Relaxed structures from a DFT study of these cases:
- a 2-atom Al cluster on bare InP(110)
- a single Al adatom on bare InP(110)
- a 3-atom Al cluster on bare InP(110)
- a 4-atom Al cluster on bare InP(110)
- a 5-atom Al cluster on bare InP(110)
- a 6-atom Al cluster on bare InP(110)

They can include metastable forms and reference structures, such as a clean host or a free molecule. Learned potentials proposed many of the starting structures, and made any amorphous part.

A slab (Al3In30P30, net moment 1 μB), relaxed in rev-vdW-DF2 with the first 24 atoms held:
63
Lattice="12.4857 0 0 0 11.7716 0 0 0 27.3" pbc="T T F"
P 2.081 1.657 2.001
P 6.243 1.657 2.001
P 10.405 1.657 2.001
P 2.081 7.543 2.001
P 6.243 7.543 2.001
P 10.405 7.543 2.001
In 0 0.414 2.651
In 4.162 0.414 2.651
In 8.324 0.414 2.651
In 0 6.3 2.651
In 4.162 6.3 2.651
In 8.324 6.3 2.651
In 2.081 2.927 4.232
In 6.243 2.927 4.232
In 10.405 2.927 4.232
In 2.081 8.813 4.232
In 6.243 8.813 4.232
In 10.405 8.813 4.232
P 0 4.406 4.312
P 4.162 4.406 4.312
P 8.324 4.406 4.312
P 0 10.292 4.312
P 4.162 10.292 4.312
P 8.324 10.292 4.312
In 8.319 0.001 6.44
In 12.461 0.025 6.419
P 2.074 1.513 6.424
P 6.236 1.518 6.429
P 10.38 1.529 6.426
In 4.173 5.866 6.415
In 8.388 5.855 6.438
In 12.452 5.88 6.422
P 6.272 7.34 6.365
P 2.088 7.353 6.379
P 10.409 7.436 6.434
In 4.158 -0.001 6.475
In 2.071 8.884 8.42
In 6.202 8.864 8.399
P 12.459 4.349 8.484
P 4.126 4.37 8.492
P 8.362 4.373 8.536
P 0.018 10.376 8.52
In 6.242 2.896 8.629
In 10.417 8.9 8.587
P 8.292 10.345 8.588
In 2.062 2.813 8.668
In 10.448 2.764 8.722
P 4.155 10.396 8.715
In 12.192 6.203 10.146
In 4.043 6.209 10.2
In 8.323 6.315 10.166
In 8.381 0.454 10.374
P 1.86 7.463 10.687
In 0.24 11.754 10.744
P 6.092 7.598 10.76
P 6.385 1.89 10.945
P 10.31 7.666 10.912
P 10.591 1.502 10.97
P 2.026 1.856 10.977
In 4.215 0.543 11.071
Al 4.589 9.515 11.17
Al 1.875 9.615 11.814
Al 3.776 10.547 13.385

A slab (Al4In30P30), relaxed in r2SCAN+rVV10 with the first 24 atoms held:
64
Lattice="12.4857 0 0 0 11.7716 0 0 0 27.3" pbc="T T F"
P 2.081 1.657 2.001
P 6.243 1.657 2.001
P 10.405 1.657 2.001
P 2.081 7.543 2.001
P 6.243 7.543 2.001
P 10.405 7.543 2.001
In 0 0.414 2.651
In 4.162 0.414 2.651
In 8.324 0.414 2.651
In 0 6.3 2.651
In 4.162 6.3 2.651
In 8.324 6.3 2.651
In 2.081 2.927 4.232
In 6.243 2.927 4.232
In 10.405 2.927 4.232
In 2.081 8.813 4.232
In 6.243 8.813 4.232
In 10.405 8.813 4.232
P 0 4.406 4.312
P 4.162 4.406 4.312
P 8.324 4.406 4.312
P 0 10.292 4.312
P 4.162 10.292 4.312
P 8.324 10.292 4.312
In 0.001 0.128 6.319
P 2.146 7.272 6.316
P 10.342 7.273 6.317
In 4.181 0.052 6.401
In 8.306 0.053 6.401
P 2.095 1.574 6.42
P 6.244 1.564 6.435
P 10.393 1.574 6.42
In 4.235 5.787 6.447
In 8.253 5.787 6.446
In 0.001 5.885 6.389
P 6.244 7.382 6.416
P 0.001 10.087 8.063
In 2.213 8.848 8.281
In 10.273 8.85 8.281
In 6.243 8.946 8.478
P 4.164 10.419 8.49
P 8.322 10.421 8.491
In 2.027 2.944 8.627
In 10.462 2.944 8.626
P 4.212 4.323 8.592
P 8.276 4.323 8.591
P 0.001 4.547 8.566
In 6.246 2.628 8.826
In 4.292 6.325 10.101
In 8.19 6.325 10.1
In 12.484 6.511 10.14
In 0.003 11.281 10.191
P 1.886 1.408 10.628
P 10.6 1.408 10.627
P 2.17 7.672 10.659
P 10.313 7.673 10.659
P 6.241 7.704 10.793
In 4.094 11.58 10.877
In 8.39 11.582 10.879
P 6.242 1.282 11.002
Al 2.198 9.821 11.886
Al 10.289 9.823 11.886
Al -0.001 1.32 12.124
Al 0 10.577 12.985

A slab (Al4In30P30), relaxed in r2SCAN+rVV10 with the first 24 atoms held:
64
Lattice="12.4857 0 0 0 11.7716 0 0 0 27.3" pbc="T T F"
P 2.081 1.657 2.001
P 6.243 1.657 2.001
P 10.405 1.657 2.001
P 2.081 7.543 2.001
P 6.243 7.543 2.001
P 10.405 7.543 2.001
In 0 0.414 2.651
In 4.162 0.414 2.651
In 8.324 0.414 2.651
In 0 6.3 2.651
In 4.162 6.3 2.651
In 8.324 6.3 2.651
In 2.081 2.927 4.232
In 6.243 2.927 4.232
In 10.405 2.927 4.232
In 2.081 8.813 4.232
In 6.243 8.813 4.232
In 10.405 8.813 4.232
P 0 4.406 4.312
P 4.162 4.406 4.312
P 8.324 4.406 4.312
P 0 10.292 4.312
P 4.162 10.292 4.312
P 8.324 10.292 4.312
P 10.404 1.37 6.25
P 2.11 1.418 6.323
P 6.212 1.418 6.323
In 0.042 6.012 6.337
In 8.28 6.012 6.336
In 4.162 5.89 6.4
P 10.404 7.425 6.41
P 2.126 7.451 6.425
P 6.197 7.451 6.425
In 4.161 11.634 6.506
In 0.045 11.704 6.466
In 8.277 11.704 6.466
In 10.405 3.145 7.985
In 2.135 2.799 8.427
In 6.189 2.798 8.429
P 0.072 4.442 8.397
P 4.162 4.356 8.448
P 8.252 4.442 8.397
In 2.148 8.835 8.639
In 6.171 8.836 8.639
In 10.403 8.816 8.593
P 0.018 10.285 8.573
P 8.302 10.287 8.574
P 4.159 10.427 8.73
P 10.405 1.926 10.244
In 4.16 6.206 10.17
In 8.38 6.184 10.371
In 12.425 6.183 10.372
P 1.808 1.826 10.748
Al 8.381 3.238 10.71
Al 12.433 3.236 10.711
In 8.339 11.741 10.709
In 12.465 11.735 10.71
P 6.514 1.834 10.753
P 2.083 7.438 10.82
P 6.237 7.438 10.82
P 10.403 7.569 10.818
In 4.16 11.77 11.318
Al 10.402 0.608 12.367
Al 10.407 3.384 12.371

A slab (Al4In30P30), relaxed in r2SCAN+rVV10 with the first 24 atoms held:
64
Lattice="12.4857 0 0 0 11.7716 0 0 0 27.3" pbc="T T F"
P 2.081 1.657 2.001
P 6.243 1.657 2.001
P 10.405 1.657 2.001
P 2.081 7.543 2.001
P 6.243 7.543 2.001
P 10.405 7.543 2.001
In 0 0.414 2.651
In 4.162 0.414 2.651
In 8.324 0.414 2.651
In 0 6.3 2.651
In 4.162 6.3 2.651
In 8.324 6.3 2.651
In 2.081 2.927 4.232
In 6.243 2.927 4.232
In 10.405 2.927 4.232
In 2.081 8.813 4.232
In 6.243 8.813 4.232
In 10.405 8.813 4.232
P 0 4.406 4.312
P 4.162 4.406 4.312
P 8.324 4.406 4.312
P 0 10.292 4.312
P 4.162 10.292 4.312
P 8.324 10.292 4.312
P 6.224 1.396 6.321
P 10.424 1.393 6.318
In 8.326 6.014 6.297
P 2.08 1.478 6.392
In 0.033 5.961 6.378
In 4.129 5.96 6.377
P 6.226 7.438 6.411
P 10.423 7.441 6.413
P 2.082 7.484 6.437
In 0.046 11.693 6.437
In 4.116 11.695 6.438
In 8.323 11.684 6.483
In 6.08 3.01 8.235
In 10.574 3.003 8.232
P 8.327 4.346 8.313
In 2.084 3.029 8.443
P 0.048 4.535 8.449
P 4.116 4.538 8.449
In 6.346 8.803 8.624
In 10.297 8.804 8.629
P 0.003 10.226 8.566
P 4.158 10.229 8.568
P 8.321 10.419 8.65
In 2.08 8.605 8.811
In 0.115 0.459 10.062
In 4.063 0.463 10.067
In 8.319 6.142 10.267
Al 8.331 3.073 10.383
P 6.249 1.881 10.67
P 10.405 1.858 10.658
In 4.216 5.868 10.709
In 12.415 5.862 10.708
P 2.087 1.829 10.777
P 6.248 7.464 10.769
P 10.39 7.463 10.772
P 2.072 7.253 10.972
In 8.325 11.358 11.265
Al 5.873 3.979 11.85
Al 10.771 3.949 11.851
Al 8.323 4.118 12.893

A slab (Al4In30P30), relaxed in r2SCAN+rVV10 with the first 24 atoms held:
64
Lattice="12.4857 0 0 0 11.7716 0 0 0 27.3" pbc="T T F"
P 2.081 1.657 2.001
P 6.243 1.657 2.001
P 10.405 1.657 2.001
P 2.081 7.543 2.001
P 6.243 7.543 2.001
P 10.405 7.543 2.001
In 0 0.414 2.651
In 4.162 0.414 2.651
In 8.324 0.414 2.651
In 0 6.3 2.651
In 4.162 6.3 2.651
In 8.324 6.3 2.651
In 2.081 2.927 4.232
In 6.243 2.927 4.232
In 10.405 2.927 4.232
In 2.081 8.813 4.232
In 6.243 8.813 4.232
In 10.405 8.813 4.232
P 0 4.406 4.312
P 4.162 4.406 4.312
P 8.324 4.406 4.312
P 0 10.292 4.312
P 4.162 10.292 4.312
P 8.324 10.292 4.312
In 8.302 0.075 6.349
P 6.224 7.31 6.305
In 0.02 0.011 6.399
P 2.094 1.52 6.408
P 6.218 1.542 6.407
P 10.42 1.506 6.38
In 0.017 5.85 6.439
In 4.136 5.845 6.42
In 8.334 5.863 6.422
P 10.424 7.346 6.359
P 2.079 7.374 6.393
In 4.163 11.77 6.413
In 6.258 8.791 8.341
P 8.292 10.311 8.342
In 10.369 8.839 8.415
In 10.378 2.923 8.516
In 2.07 2.974 8.546
P 8.342 4.462 8.537
In 2.065 8.77 8.547
P 4.157 10.272 8.501
P 12.481 10.284 8.486
In 6.326 2.891 8.61
P 4.212 4.416 8.552
P 12.468 4.438 8.558
In 0.073 0.384 10.174
In 4.168 0.424 10.157
In 4.082 6.35 10.186
Al 8.286 5.809 10.498
P 6.425 7.324 10.502
P 10.248 1.341 10.591
In 8.084 11.621 10.583
In 0.19 5.876 10.731
P 9.927 7.641 10.655
P 6.266 1.613 10.825
P 2.087 1.693 10.801
P 2.071 7.614 10.832
Al 8.043 8.981 11.142
In 9.343 3.16 12.219
Al 10.447 5.866 12.241
Al 8.123 5.239 13.208

A slab (Al4In30P30), relaxed in PBEsol with the first 24 atoms held:
64
Lattice="12.4857 0 0 0 11.7716 0 0 0 27.3" pbc="T T F"
P 2.081 1.657 2.001
P 6.243 1.657 2.001
P 10.405 1.657 2.001
P 2.081 7.543 2.001
P 6.243 7.543 2.001
P 10.405 7.543 2.001
In 0 0.414 2.651
In 4.162 0.414 2.651
In 8.324 0.414 2.651
In 0 6.3 2.651
In 4.162 6.3 2.651
In 8.324 6.3 2.651
In 2.081 2.927 4.232
In 6.243 2.927 4.232
In 10.405 2.927 4.232
In 2.081 8.813 4.232
In 6.243 8.813 4.232
In 10.405 8.813 4.232
P 0 4.406 4.312
P 4.162 4.406 4.312
P 8.324 4.406 4.312
P 0 10.292 4.312
P 4.162 10.292 4.312
P 8.324 10.292 4.312
In 0 0.139 6.305
P 2.145 7.274 6.308
P 10.341 7.274 6.309
In 4.18 0.059 6.388
In 8.305 0.059 6.388
P 2.096 1.577 6.415
P 6.243 1.566 6.431
P 10.389 1.577 6.415
In 4.233 5.795 6.439
In 8.253 5.795 6.439
In 0 5.891 6.383
P 6.243 7.383 6.406
P 0 10.077 8.024
In 2.216 8.851 8.27
In 10.27 8.851 8.271
In 6.243 8.946 8.46
P 4.167 10.424 8.475
P 8.318 10.423 8.475
In 2.025 2.948 8.618
In 10.462 2.948 8.618
P 4.209 4.324 8.576
P 8.277 4.324 8.576
P 0 4.547 8.555
In 6.243 2.643 8.809
In 4.295 6.344 10.062
In 8.19 6.344 10.062
In 0 6.537 10.099
In 0.001 11.265 10.157
P 1.878 1.377 10.594
P 10.609 1.376 10.594
P 2.174 7.685 10.64
P 10.312 7.686 10.641
P 6.243 7.72 10.771
In 4.108 11.6 10.835
In 8.378 11.599 10.835
P 6.243 1.304 10.992
Al 2.189 9.863 11.814
Al 10.297 9.864 11.814
Al 0 1.306 12.108
Al 0.001 10.572 12.973

A slab (Al4In30P30), relaxed in rev-vdW-DF2 with the first 24 atoms held:
64
Lattice="12.4857 0 0 0 11.7716 0 0 0 27.3" pbc="T T F"
P 2.081 1.657 2.001
P 6.243 1.657 2.001
P 10.405 1.657 2.001
P 2.081 7.543 2.001
P 6.243 7.543 2.001
P 10.405 7.543 2.001
In 0 0.414 2.651
In 4.162 0.414 2.651
In 8.324 0.414 2.651
In 0 6.3 2.651
In 4.162 6.3 2.651
In 8.324 6.3 2.651
In 2.081 2.927 4.232
In 6.243 2.927 4.232
In 10.405 2.927 4.232
In 2.081 8.813 4.232
In 6.243 8.813 4.232
In 10.405 8.813 4.232
P 0 4.406 4.312
P 4.162 4.406 4.312
P 8.324 4.406 4.312
P 0 10.292 4.312
P 4.162 10.292 4.312
P 8.324 10.292 4.312
In 0 0.124 6.347
P 2.146 7.284 6.346
P 10.34 7.284 6.346
In 4.181 0.037 6.436
In 8.305 0.037 6.436
P 2.099 1.579 6.447
P 10.387 1.579 6.447
In 0 5.883 6.418
P 6.243 7.393 6.444
P 6.243 1.568 6.466
In 4.236 5.784 6.475
In 8.251 5.784 6.475
P 0 10.098 8.128
In 2.217 8.84 8.347
In 10.268 8.84 8.347
In 6.243 8.934 8.54
P 4.216 4.318 8.636
P 8.271 4.318 8.636
P 0 4.537 8.607
P 4.167 10.437 8.573
P 8.319 10.437 8.573
In 2.028 2.926 8.689
In 10.459 2.925 8.689
In 6.243 2.612 8.886
In 4.304 6.304 10.201
In 8.181 6.304 10.201
In -0.001 6.482 10.235
In 0.002 11.27 10.291
P 1.895 1.408 10.728
P 10.592 1.407 10.728
P 2.172 7.671 10.752
P 10.313 7.671 10.752
P 6.243 7.727 10.903
In 4.113 11.576 10.997
In 8.373 11.576 10.997
P 6.243 1.327 11.123
Al 2.182 9.823 11.982
Al 10.304 9.823 11.982
Al 0 1.367 12.228
Al 0.001 10.612 13.127

A slab (Al4In30P30), relaxed in PBEsol with the first 24 atoms held:
64
Lattice="12.4857 0 0 0 11.7716 0 0 0 27.3" pbc="T T F"
P 2.081 1.657 2.001
P 6.243 1.657 2.001
P 10.405 1.657 2.001
P 2.081 7.543 2.001
P 6.243 7.543 2.001
P 10.405 7.543 2.001
In 0 0.414 2.651
In 4.162 0.414 2.651
In 8.324 0.414 2.651
In 0 6.3 2.651
In 4.162 6.3 2.651
In 8.324 6.3 2.651
In 2.081 2.927 4.232
In 6.243 2.927 4.232
In 10.405 2.927 4.232
In 2.081 8.813 4.232
In 6.243 8.813 4.232
In 10.405 8.813 4.232
P 0 4.406 4.312
P 4.162 4.406 4.312
P 8.324 4.406 4.312
P 0 10.292 4.312
P 4.162 10.292 4.312
P 8.324 10.292 4.312
P 6.225 1.399 6.317
P 10.422 1.397 6.315
In 8.325 6.029 6.281
P 2.081 1.475 6.38
In 0.032 5.967 6.365
In 4.131 5.966 6.365
P 6.223 7.446 6.408
P 10.426 7.447 6.409
P 2.082 7.486 6.431
In 0.041 11.701 6.431
In 4.121 11.701 6.431
In 8.323 11.688 6.474
In 6.081 3.009 8.236
In 10.571 3.005 8.234
P 8.326 4.342 8.267
In 2.082 3.022 8.421
P 0.053 4.535 8.431
P 4.11 4.537 8.431
In 6.359 8.806 8.618
In 10.287 8.807 8.62
P 4.168 10.228 8.555
P 12.479 10.227 8.553
P 8.323 10.429 8.644
In 2.08 8.632 8.783
In 0.111 0.479 10.029
In 4.06 0.48 10.033
In 8.322 6.105 10.232
Al 8.328 3.099 10.367
In 4.198 5.91 10.642
In 12.44 5.906 10.642
P 6.238 1.906 10.672
P 10.413 1.894 10.665
P 2.085 1.843 10.752
P 6.263 7.448 10.753
P 10.38 7.449 10.755
P 2.076 7.293 10.954
In 8.325 11.473 11.222
Al 10.775 4.038 11.78
Al 5.872 4.055 11.781
Al 8.324 4.221 12.84

A slab (Al4In30P30), relaxed in rev-vdW-DF2 with the first 24 atoms held:
64
Lattice="12.4857 0 0 0 11.7716 0 0 0 27.3" pbc="T T F"
P 2.081 1.657 2.001
P 6.243 1.657 2.001
P 10.405 1.657 2.001
P 2.081 7.543 2.001
P 6.243 7.543 2.001
P 10.405 7.543 2.001
In 0 0.414 2.651
In 4.162 0.414 2.651
In 8.324 0.414 2.651
In 0 6.3 2.651
In 4.162 6.3 2.651
In 8.324 6.3 2.651
In 2.081 2.927 4.232
In 6.243 2.927 4.232
In 10.405 2.927 4.232
In 2.081 8.813 4.232
In 6.243 8.813 4.232
In 10.405 8.813 4.232
P 0 4.406 4.312
P 4.162 4.406 4.312
P 8.324 4.406 4.312
P 0 10.292 4.312
P 4.162 10.292 4.312
P 8.324 10.292 4.312
P 10.419 1.406 6.349
In 8.325 6.005 6.328
P 6.228 1.409 6.352
P 2.081 1.495 6.422
In 0.031 5.947 6.41
In 4.131 5.947 6.409
P 6.224 7.448 6.442
P 10.425 7.45 6.443
P 2.082 7.486 6.464
In 0.045 11.696 6.464
In 4.117 11.697 6.464
In 8.323 11.672 6.517
In 6.078 3.002 8.309
In 10.573 2.996 8.306
P 8.326 4.365 8.389
In 2.083 3.02 8.509
P 0.048 4.555 8.529
P 4.114 4.558 8.53
P 0.002 10.218 8.601
P 4.159 10.218 8.602
In 6.36 8.797 8.682
In 10.284 8.799 8.685
P 8.322 10.447 8.728
In 2.079 8.598 8.858
In 0.12 0.435 10.154
In 4.054 0.436 10.158
In 8.319 6.149 10.364
Al 8.329 3.072 10.477
P 6.245 1.875 10.776
P 10.408 1.858 10.767
In 4.212 5.899 10.803
In 12.423 5.895 10.802
P 2.086 1.844 10.882
P 6.251 7.508 10.884
P 10.389 7.508 10.887
P 2.074 7.314 11.087
In 8.326 11.338 11.406
Al 5.846 3.98 11.958
Al 10.795 3.959 11.955
Al 8.322 4.145 13.007

A slab (Al5In30P30, net moment 1 μB), relaxed in r2SCAN+rVV10 with the first 24 atoms held:
65
Lattice="12.4857 0 0 0 11.7716 0 0 0 27.3" pbc="T T F"
P 2.081 1.657 2.001
P 6.243 1.657 2.001
P 10.405 1.657 2.001
P 2.081 7.543 2.001
P 6.243 7.543 2.001
P 10.405 7.543 2.001
In 0 0.414 2.651
In 4.162 0.414 2.651
In 8.324 0.414 2.651
In 0 6.3 2.651
In 4.162 6.3 2.651
In 8.324 6.3 2.651
In 2.081 2.927 4.232
In 6.243 2.927 4.232
In 10.405 2.927 4.232
In 2.081 8.813 4.232
In 6.243 8.813 4.232
In 10.405 8.813 4.232
P 0 4.406 4.312
P 4.162 4.406 4.312
P 8.324 4.406 4.312
P 0 10.292 4.312
P 4.162 10.292 4.312
P 8.324 10.292 4.312
P 6.245 1.403 6.32
P 10.419 1.422 6.337
In 4.2 5.976 6.338
In 12.434 6.006 6.31
P 2.08 1.437 6.375
In 8.332 5.891 6.411
P 2.085 7.403 6.399
P 6.285 7.442 6.412
P 10.356 7.469 6.408
In 8.342 11.712 6.443
In 0.013 11.687 6.475
In 4.149 11.693 6.47
In 6.257 2.883 8.348
In 1.983 3.129 8.26
P 4.198 4.422 8.335
P 12.388 4.527 8.303
In 10.436 2.919 8.372
P 8.324 4.388 8.497
In 6.29 8.849 8.592
In 10.39 8.822 8.625
P 0.051 10.231 8.599
P 4.113 10.207 8.566
P 8.338 10.415 8.627
In 2.067 8.602 8.677
In 8.325 6.307 10.174
In 4.366 6.011 10.42
P 6.037 1.712 10.641
P 10.648 1.678 10.61
In 12.174 5.747 10.564
In 4.169 11.687 10.644
In 0.138 11.745 10.684
In 8.376 0.245 10.765
P 2.101 2.409 10.77
P 10.396 7.53 10.817
P 6.269 7.571 10.816
Al 4.326 3.316 10.936
P 2.016 7.077 10.906
Al 12.035 3.268 11.752
Al 2.219 4.855 11.943
Al 2.209 0.426 12.358
Al 1.491 2.719 13.267

A slab (Al5In30P30, net moment 1 μB), relaxed in r2SCAN+rVV10 with the first 24 atoms held:
65
Lattice="12.4857 0 0 0 11.7716 0 0 0 27.3" pbc="T T F"
P 2.081 1.657 2.001
P 6.243 1.657 2.001
P 10.405 1.657 2.001
P 2.081 7.543 2.001
P 6.243 7.543 2.001
P 10.405 7.543 2.001
In 0 0.414 2.651
In 4.162 0.414 2.651
In 8.324 0.414 2.651
In 0 6.3 2.651
In 4.162 6.3 2.651
In 8.324 6.3 2.651
In 2.081 2.927 4.232
In 6.243 2.927 4.232
In 10.405 2.927 4.232
In 2.081 8.813 4.232
In 6.243 8.813 4.232
In 10.405 8.813 4.232
P 0 4.406 4.312
P 4.162 4.406 4.312
P 8.324 4.406 4.312
P 0 10.292 4.312
P 4.162 10.292 4.312
P 8.324 10.292 4.312
P 10.408 7.179 6.19
In 4.152 0.003 6.405
In 8.361 0.031 6.403
In 12.456 0.013 6.429
P 2.075 1.495 6.399
P 6.242 1.482 6.372
P 10.411 1.549 6.395
In 0.073 5.806 6.421
In 8.257 5.819 6.412
In 4.17 5.901 6.447
P 2.074 7.411 6.417
P 6.262 7.431 6.436
In 10.393 8.615 8.184
In 2.25 2.927 8.53
In 6.093 2.928 8.481
P 0.04 4.28 8.486
P 8.281 4.293 8.47
In 2.086 8.884 8.533
In 6.292 8.957 8.524
P 12.35 10.309 8.523
P 4.16 10.417 8.548
P 8.495 10.396 8.522
P 4.17 4.601 8.592
In 10.413 2.776 8.661
In 0.11 6.194 10.056
In 8.095 6.202 10.056
Al 10.474 10.797 10.133
P 10.339 7.241 10.407
In 4.216 0.28 10.617
In 7.936 0.262 10.825
P 10.459 1.305 10.772
P 6.145 1.956 10.806
P 1.883 7.755 10.845
P 2.345 1.985 10.887
P 6.42 7.905 10.912
In 0.55 0.306 11.025
In 4.131 5.52 11.26
Al 0.354 9.454 11.569
Al 8.051 9.44 11.946
Al 10.464 8.897 12.111
Al 5.569 10.122 12.104

A slab (Al5In30P30, net moment 1 μB), relaxed in r2SCAN+rVV10 with the first 24 atoms held:
65
Lattice="12.4857 0 0 0 11.7716 0 0 0 27.3" pbc="T T F"
P 2.081 1.657 2.001
P 6.243 1.657 2.001
P 10.405 1.657 2.001
P 2.081 7.543 2.001
P 6.243 7.543 2.001
P 10.405 7.543 2.001
In 0 0.414 2.651
In 4.162 0.414 2.651
In 8.324 0.414 2.651
In 0 6.3 2.651
In 4.162 6.3 2.651
In 8.324 6.3 2.651
In 2.081 2.927 4.232
In 6.243 2.927 4.232
In 10.405 2.927 4.232
In 2.081 8.813 4.232
In 6.243 8.813 4.232
In 10.405 8.813 4.232
P 0 4.406 4.312
P 4.162 4.406 4.312
P 8.324 4.406 4.312
P 0 10.292 4.312
P 4.162 10.292 4.312
P 8.324 10.292 4.312
P 2.033 1.42 6.326
P 6.282 1.417 6.332
In 4.154 5.977 6.341
In 4.149 0.015 6.374
P 10.405 1.496 6.399
In 8.36 5.909 6.41
In 12.479 5.912 6.413
P 2.065 7.437 6.422
P 6.272 7.407 6.365
P 10.414 7.433 6.445
In 8.383 11.709 6.434
In 12.428 11.691 6.448
In 6.283 2.94 8.348
P 4.185 4.367 8.27
In 2.123 2.88 8.381
P 0.042 4.372 8.429
In 6.205 8.904 8.434
In 10.382 3.011 8.482
P 8.296 4.483 8.489
P 4.15 10.424 8.481
In 2.125 8.868 8.579
P 12.419 10.223 8.589
P 8.378 10.286 8.593
In 10.373 8.557 8.802
In 12.425 0.441 10.131
In 8.44 0.51 10.151
In 4.248 5.721 10.376
In 0.019 5.714 10.621
P 2.116 7.293 10.626
P 6.143 7.571 10.574
P 2.183 1.55 10.655
P 6.265 1.746 10.671
In 4.359 11.712 10.744
P 10.458 1.813 10.805
In 8.189 5.727 10.816
P 10.382 7.153 10.973
Al 2.01 3.704 11.713
Al 4.792 9.142 11.782
Al 6.248 3.884 11.867
Al 3.398 7.194 12.655
Al 4.054 4.652 13.028

A slab (Al5In30P30, net moment 1 μB), relaxed in r2SCAN+rVV10 with the first 24 atoms held:
65
Lattice="12.4857 0 0 0 11.7716 0 0 0 27.3" pbc="T T F"
P 2.081 1.657 2.001
P 6.243 1.657 2.001
P 10.405 1.657 2.001
P 2.081 7.543 2.001
P 6.243 7.543 2.001
P 10.405 7.543 2.001
In 0 0.414 2.651
In 4.162 0.414 2.651
In 8.324 0.414 2.651
In 0 6.3 2.651
In 4.162 6.3 2.651
In 8.324 6.3 2.651
In 2.081 2.927 4.232
In 6.243 2.927 4.232
In 10.405 2.927 4.232
In 2.081 8.813 4.232
In 6.243 8.813 4.232
In 10.405 8.813 4.232
P 0 4.406 4.312
P 4.162 4.406 4.312
P 8.324 4.406 4.312
P 0 10.292 4.312
P 4.162 10.292 4.312
P 8.324 10.292 4.312
P 2.089 1.423 6.331
P 10.389 1.39 6.297
P 6.233 1.465 6.38
In 4.172 5.922 6.392
In 0.036 5.961 6.35
In 8.306 5.981 6.351
P 2.105 7.438 6.402
P 6.226 7.446 6.419
P 10.42 7.409 6.403
In 8.276 11.702 6.426
In 0.014 11.693 6.478
In 4.174 11.696 6.465
In 10.406 2.978 8.222
In 2.199 2.926 8.354
P 0.046 4.391 8.384
P 8.292 4.428 8.394
In 6.17 2.948 8.452
P 4.174 4.5 8.472
In 10.531 8.84 8.535
In 2.102 8.906 8.544
P 8.28 10.131 8.49
In 6.023 8.739 8.67
P 0.015 10.418 8.657
P 4.151 10.461 8.659
In 8.294 0.322 9.987
In 8.164 6.227 10.265
In 0.218 6.093 10.371
P 10.347 1.821 10.596
P 1.94 1.946 10.726
In 4.008 5.915 10.68
P 2.11 7.663 10.735
P 6.629 1.979 10.823
Al 12.375 3.123 10.786
P 10.419 7.383 10.751
Al 8.574 3.389 10.903
P 6.087 7.433 10.879
In 4.139 11.664 11.214
In 0.138 11.362 11.286
Al 2.383 4.018 11.869
Al 10.362 5.28 11.959
Al 0.085 4.591 13.015

A slab (Al5In30P30, net moment 1 μB), relaxed in r2SCAN+rVV10 with the first 24 atoms held:
65
Lattice="12.4857 0 0 0 11.7716 0 0 0 27.3" pbc="T T F"
P 2.081 1.657 2.001
P 6.243 1.657 2.001
P 10.405 1.657 2.001
P 2.081 7.543 2.001
P 6.243 7.543 2.001
P 10.405 7.543 2.001
In 0 0.414 2.651
In 4.162 0.414 2.651
In 8.324 0.414 2.651
In 0 6.3 2.651
In 4.162 6.3 2.651
In 8.324 6.3 2.651
In 2.081 2.927 4.232
In 6.243 2.927 4.232
In 10.405 2.927 4.232
In 2.081 8.813 4.232
In 6.243 8.813 4.232
In 10.405 8.813 4.232
P 0 4.406 4.312
P 4.162 4.406 4.312
P 8.324 4.406 4.312
P 0 10.292 4.312
P 4.162 10.292 4.312
P 8.324 10.292 4.312
In 4.158 0.108 6.331
P 2.05 7.285 6.299
P 6.31 7.305 6.32
In 8.316 0.023 6.422
In 12.477 0.042 6.394
P 10.395 1.527 6.414
P 2.069 1.565 6.419
P 6.246 1.568 6.43
In 8.385 5.8 6.445
In 12.444 5.819 6.43
In 4.185 5.892 6.384
P 10.406 7.385 6.421
P 4.14 10.164 8.164
In 1.995 8.812 8.297
In 6.244 8.784 8.368
In 10.432 8.922 8.509
P 8.285 10.327 8.532
P 0.024 10.385 8.458
In 2.183 2.939 8.61
In 6.148 2.978 8.609
P 8.371 4.301 8.569
P 0.019 4.367 8.566
P 4.141 4.599 8.563
In 10.495 2.748 8.701
In 8.425 6.343 10.038
In 12.372 6.381 10.082
In 8.428 0.381 10.33
In 4.18 11.37 10.324
Al 4.038 6.133 10.41
P 6.075 7.356 10.54
P 2.111 7.57 10.593
P 6.086 1.405 10.657
P 2.353 1.505 10.711
P 10.376 7.687 10.813
In 0.206 11.553 10.808
P 10.616 1.441 10.917
Al 2.053 9.679 11.844
Al 4.989 8.899 11.958
In 4.01 4.036 12.144
Al 4.234 1.454 12.418
Al 3.978 10.743 13.203
